Relaxed surfaces of GeAlAsO6 (P42nm)

Miller indices refer to the conventional cell with roughly a = 4.4 Å, c = 8.5 Å. A slab's termination, or an adsorbate's site, needn't be the most stable one. Unless it was free, the lattice is the bulk crystal's, which may come from another functional.

A (100) slab (6 Al, 6 As, 6 Ge and 36 O atoms), relaxed in r2SCAN+rVV10:
54
Lattice="4.3615 0 0 0 8.5019 0 0 0 26.5664" pbc="T T F"
O 0.546 1.385 6.834
O 0.648 4.329 6.882
O 0.757 7.01 6.889
Al 0.075 2.82 7.816
As 0.16 5.656 7.849
Ge 0.135 8.496 7.802
O 3.441 7.043 8.538
O 3.374 1.411 8.639
O 3.425 4.281 8.591
O 1.315 0.003 9.207
O 1.307 2.807 9.194
O 1.297 5.673 9.196
As 2.204 1.41 9.995
Ge 2.228 4.244 10.013
Al 2.232 7.08 10.01
O 3.065 0.021 10.828
O 3.053 2.795 10.842
O 3.111 5.668 10.856
O 0.915 1.41 11.327
O 0.888 4.279 11.365
O 0.891 7.047 11.371
Ge 0.034 0.002 12.188
Al 0.035 2.824 12.189
As 0.04 5.66 12.195
O 3.518 1.411 13.049
O 3.55 4.279 13.019
O 3.551 7.047 13.023
O 1.369 0.028 13.547
O 1.37 2.796 13.543
O 1.337 5.662 13.517
As 2.221 1.409 14.371
Ge 2.215 4.253 14.379
Al 2.216 7.075 14.377
O 3.068 0.028 15.202
O 3.071 2.796 15.196
O 3.096 5.661 15.239
O 0.93 1.417 15.71
O 0.884 4.272 15.738
O 0.873 7.046 15.725
Al 0.051 2.829 16.557
As 0.024 5.66 16.571
Ge 0.047 8.495 16.553
O 3.477 1.422 17.371
O 3.496 4.254 17.359
O 3.488 7.058 17.373
O 1.194 5.662 17.928
O 1.244 0.03 17.976
O 1.26 2.792 18.029
As 2.34 1.405 18.718
Al 2.256 7.071 18.75
Ge 2.315 4.245 18.765
O 2.829 0.078 19.684
O 2.938 2.759 19.677
O 2.727 5.636 19.732

A (110) slab (8 Al, 8 As, 8 Ge and 48 O atoms), relaxed in r2SCAN+rVV10:
72
Lattice="6.1681 0 0 0 8.5019 0 0 0 25.6366" pbc="T T F"
O 0 0.044 6.915
O 0 2.77 6.862
O 0 5.649 6.909
Ge 0 4.253 7.93
As 0 1.396 7.958
O 1.924 1.407 8.037
O 4.244 1.407 8.037
Al 0 7.063 7.974
O 1.951 4.288 8.08
O 4.217 4.288 8.08
O 1.938 7.037 8.075
O 4.23 7.037 8.075
Ge 3.084 0.009 8.344
Al 3.084 2.821 8.333
As 3.084 5.653 8.376
O 0 0.018 9.313
O 0 2.799 9.258
O 0 5.669 9.399
O 3.084 0.01 10.141
O 3.084 2.803 10.14
O 3.084 5.674 10.106
Al 0 2.826 11.134
Ge 0 0.003 11.156
O 1.242 1.419 11.243
O 4.926 1.419 11.243
As 0 5.663 11.174
O 1.197 4.267 11.254
O 4.971 4.267 11.254
O 1.196 7.056 11.277
O 4.972 7.056 11.277
As 3.084 1.413 11.356
Ge 3.084 4.24 11.388
Al 3.084 7.084 11.386
O 3.084 0.047 12.516
O 3.084 2.786 12.528
O 3.084 5.656 12.558
O 0 0.047 13.12
O 0 2.786 13.109
O 0 5.656 13.078
Ge 0 4.24 14.249
As 0 1.413 14.281
Al 0 7.084 14.25
O 1.842 1.419 14.394
O 4.327 1.419 14.394
O 1.887 4.267 14.382
O 4.281 4.267 14.382
O 1.888 7.056 14.359
O 4.28 7.056 14.359
Ge 3.084 0.003 14.481
Al 3.084 2.826 14.502
As 3.084 5.663 14.462
O 0 0.01 15.495
O 0 2.803 15.496
O 0 5.674 15.53
O 3.084 5.669 16.238
O 3.084 0.018 16.323
O 3.084 2.799 16.379
Ge 0 0.009 17.293
Al 0 2.821 17.304
As 0 5.653 17.261
O 1.16 1.407 17.599
O 5.008 1.407 17.599
O 1.133 4.288 17.557
O 5.035 4.288 17.557
O 1.146 7.037 17.561
O 5.022 7.037 17.561
As 3.084 1.396 17.679
Ge 3.084 4.253 17.706
Al 3.084 7.063 17.663
O 3.084 0.044 18.721
O 3.084 5.649 18.727
O 3.084 2.77 18.774

A (100) slab (10 Al, 10 As, 10 Ge and 60 O atoms), relaxed in r2SCAN+rVV10 with the first 36 atoms held:
90
Lattice="4.3615 0 0 0 8.5019 0 0 0 35.2894" pbc="T T F"
O 1.342 0.025 13.535
O 1.342 2.795 13.535
O 1.309 5.662 13.502
As 2.181 1.407 14.374
Ge 2.181 4.253 14.374
Al 2.181 7.073 14.374
O 3.019 0.025 15.212
O 3.019 2.795 15.212
O 3.052 5.662 15.245
O 0.871 1.411 15.683
O 0.838 4.275 15.716
O 0.838 7.046 15.716
Ge 0 0.002 16.554
Al 0 2.822 16.554
As 0 5.658 16.554
O 3.49 1.411 17.426
O 3.523 4.275 17.393
O 3.523 7.046 17.393
O 1.342 0.025 17.897
O 1.342 2.795 17.897
O 1.309 5.662 17.864
As 2.181 1.407 18.735
Ge 2.181 4.253 18.735
Al 2.181 7.073 18.735
O 3.019 0.025 19.573
O 3.019 2.795 19.574
O 3.052 5.662 19.606
O 0.871 1.411 20.045
O 0.838 4.275 20.078
O 0.838 7.046 20.077
Ge 0 0.002 20.916
Al 0 2.822 20.916
As 0 5.658 20.916
O 3.49 1.411 21.787
O 3.523 4.275 21.754
O 3.523 7.046 21.754
O 0.511 1.385 6.835
O 0.614 4.328 6.883
O 0.722 7.009 6.889
Al 0.041 2.82 7.817
As 0.126 5.656 7.849
Ge 0.1 8.496 7.803
O 3.408 7.042 8.539
O 3.342 1.41 8.641
O 3.392 4.28 8.592
O 1.282 0.003 9.206
O 1.274 2.806 9.193
O 1.264 5.672 9.195
As 2.17 1.409 9.996
Ge 2.193 4.242 10.013
Al 2.197 7.079 10.01
O 3.028 0.021 10.832
O 3.017 2.794 10.845
O 3.073 5.666 10.859
O 0.877 1.41 11.325
O 0.849 4.277 11.361
O 0.852 7.046 11.365
Ge 0 0.001 12.188
Al 0.001 2.823 12.189
As 0.006 5.659 12.192
O 3.52 4.278 13.024
O 3.52 7.045 13.027
O 3.489 1.41 13.059
O 1.308 5.661 22.23
O 1.34 0.027 22.266
O 1.34 2.794 22.263
As 2.187 1.408 23.097
Ge 2.18 4.252 23.101
Al 2.181 7.073 23.1
O 3.03 0.026 23.929
O 3.033 2.795 23.925
O 3.058 5.661 23.964
O 0.893 1.416 24.431
O 0.836 7.045 24.445
O 0.847 4.272 24.458
Al 0.016 2.829 25.28
As 4.35 5.659 25.293
Ge 0.012 8.493 25.276
O 3.444 1.421 26.095
O 3.463 4.254 26.083
O 3.455 7.057 26.096
O 1.161 5.661 26.648
O 1.211 0.029 26.697
O 1.227 2.791 26.75
As 2.307 1.405 27.44
Ge 2.281 4.245 27.487
Al 2.222 7.071 27.472
O 2.794 0.077 28.407
O 2.903 2.758 28.4
O 2.692 5.636 28.455

A (110) slab (12 Al, 12 As, 12 Ge and 72 O atoms), relaxed in r2SCAN+rVV10 with the first 36 atoms held:
108
Lattice="6.1681 0 0 0 8.5019 0 0 0 31.8046" pbc="T T F"
O 0 5.662 13.128
O 0 0.025 13.175
O 0 2.795 13.174
Ge 3.084 0.002 14.36
As 0 1.407 14.36
O 1.852 1.411 14.36
O 4.316 1.411 14.36
Al 3.084 2.822 14.36
Ge 0 4.253 14.36
O 1.899 4.275 14.36
O 4.27 4.275 14.36
As 3.084 5.658 14.36
O 1.898 7.046 14.36
O 4.27 7.046 14.36
Al 0 7.073 14.36
O 0 0.025 15.546
O 0 2.795 15.546
O 0 5.662 15.593
O 3.084 5.662 16.212
O 3.084 0.025 16.259
O 3.084 2.795 16.259
Ge 0 0.002 17.444
O 1.232 1.411 17.444
As 3.084 1.407 17.444
O 4.936 1.411 17.444
Al 0 2.822 17.444
O 1.186 4.275 17.444
Ge 3.084 4.253 17.444
O 4.983 4.275 17.444
As 0 5.658 17.444
O 1.186 7.046 17.444
O 4.982 7.046 17.444
Al 3.084 7.073 17.444
O 3.084 0.025 18.63
O 3.084 2.795 18.63
O 3.084 5.662 18.677
O 0 0.041 6.95
O 0 2.77 6.898
O 0 5.647 6.943
As 0 1.395 7.994
O 1.925 1.405 8.034
O 4.243 1.405 8.034
Ge 0 4.252 7.968
Al 0 7.061 8.009
O 1.952 4.286 8.075
O 4.216 4.286 8.075
O 1.938 7.036 8.071
O 4.23 7.036 8.071
Ge 3.084 0.009 8.321
Al 3.084 2.819 8.308
As 3.084 5.651 8.357
O 0 2.796 9.295
O 0 0.019 9.352
O 0 5.664 9.434
O 3.084 0.011 10.12
O 3.084 2.799 10.115
O 3.084 5.672 10.088
Al 0 2.826 11.2
As 0 5.663 11.228
Ge 0 8.499 11.217
O 1.247 1.418 11.266
As 3.084 1.412 11.319
O 4.921 1.418 11.266
Ge 3.084 4.239 11.346
O 1.202 4.265 11.276
O 4.966 4.265 11.276
O 1.2 7.053 11.293
Al 3.084 7.081 11.345
O 4.968 7.053 11.293
O 3.084 0.034 12.475
O 3.084 2.788 12.485
O 3.084 5.66 12.52
O 0 0.034 19.33
O 0 2.788 19.319
O 0 5.66 19.284
As 0 1.412 20.486
O 1.837 1.418 20.539
O 4.331 1.418 20.539
Ge 0 4.239 20.459
O 1.882 4.265 20.529
O 4.286 4.265 20.529
Al 0 7.081 20.46
O 1.884 7.053 20.512
O 4.284 7.053 20.512
Al 3.084 2.826 20.605
As 3.084 5.663 20.576
Ge 3.084 8.499 20.588
O 0 0.011 21.685
O 0 2.799 21.69
O 0 5.672 21.716
O 3.084 5.664 22.37
O 3.084 0.019 22.453
O 3.084 2.796 22.509
As 0 5.651 23.448
Ge 0 0.009 23.483
Al 0 2.819 23.497
O 1.132 4.286 23.73
O 5.036 4.286 23.73
O 1.146 7.036 23.734
O 5.022 7.036 23.734
O 1.159 1.405 23.771
As 3.084 1.395 23.811
O 5.009 1.405 23.771
Ge 3.084 4.252 23.836
Al 3.084 7.061 23.796
O 3.084 0.041 24.855
O 3.084 2.77 24.907
O 3.084 5.647 24.862
